Relaxed surfaces of Ti3Mo3B4 (Amm2)

Miller indices refer to the conventional cell with roughly a = 3.2 Å, b = 8.5 Å, c = 8.5 Å. A slab's termination, or an adsorbate's site, needn't be the most stable one. Unless it was free, the lattice is the bulk crystal's, which may come from another functional.

A (100) slab with O added as an adsorbate (B12Mo9OTi9), relaxed in RPBE with the first 16 atoms held:
31
Lattice="6.0329 0 0 -0.0543 6.0327 0 0 0 22.643" pbc="T T F"
Ti 1.004 1.952 5.96
Ti 4.036 5.011 5.96
B 4.64 1.38 6.189
B 3.416 2.593 6.243
B 0.413 4.371 6.258
B 1.612 5.581 6.258
Ti 5.995 0.038 7.701
Mo 2.966 0.868 7.665
Mo 5.137 3.058 7.665
Mo 2.137 3.861 7.672
B 4.713 1.308 9.277
Ti 1.032 1.962 9.277
B 3.393 2.616 9.277
B 0.369 4.318 9.277
Ti 4.026 4.983 9.277
B 1.664 5.625 9.277
Mo 2.998 0.898 10.832
Ti 0.007 0 10.875
Mo 5.101 3.027 10.851
Mo 2.093 3.906 10.851
B 0.353 4.317 12.397
B 4.733 1.307 12.514
Ti 1.04 1.963 12.473
B 3.386 2.624 12.457
Ti 4.007 4.987 12.477
B 1.672 5.627 12.498
Mo 3.015 0.933 13.887
Mo 1.982 3.881 13.946
Mo 5.114 3.11 13.96
Ti -0.02 5.938 14.109
O 0.301 4.319 15.131

A (100) slab with O added as an adsorbate (B12Mo9OTi9), relaxed in RPBE with the first 16 atoms held:
31
Lattice="6.0329 0 0 -0.0543 6.0327 0 0 0 22.643" pbc="T T F"
Ti 1.004 1.952 5.96
Ti 4.036 5.011 5.96
B 4.64 1.38 6.189
B 3.416 2.593 6.243
B 0.413 4.371 6.258
B 1.612 5.581 6.258
Ti 5.995 0.038 7.701
Mo 2.966 0.868 7.665
Mo 5.137 3.058 7.665
Mo 2.137 3.861 7.672
B 4.713 1.308 9.277
Ti 1.032 1.962 9.277
B 3.393 2.616 9.277
B 0.369 4.318 9.277
Ti 4.026 4.983 9.277
B 1.664 5.625 9.277
Mo 2.998 0.9 10.842
Mo 5.106 3.027 10.842
Mo 2.091 3.906 10.854
Ti -0.044 6.023 10.876
B 3.386 2.623 12.419
B 4.732 1.289 12.468
Ti 1.038 1.975 12.49
B 0.354 4.309 12.466
Ti 4.013 4.976 12.49
B 1.673 5.64 12.466
Mo 3.033 0.964 13.9
Mo 5.042 2.991 13.9
Mo 2.043 3.954 13.968
Ti -0.017 5.995 14.117
O 1.022 4.966 15.305
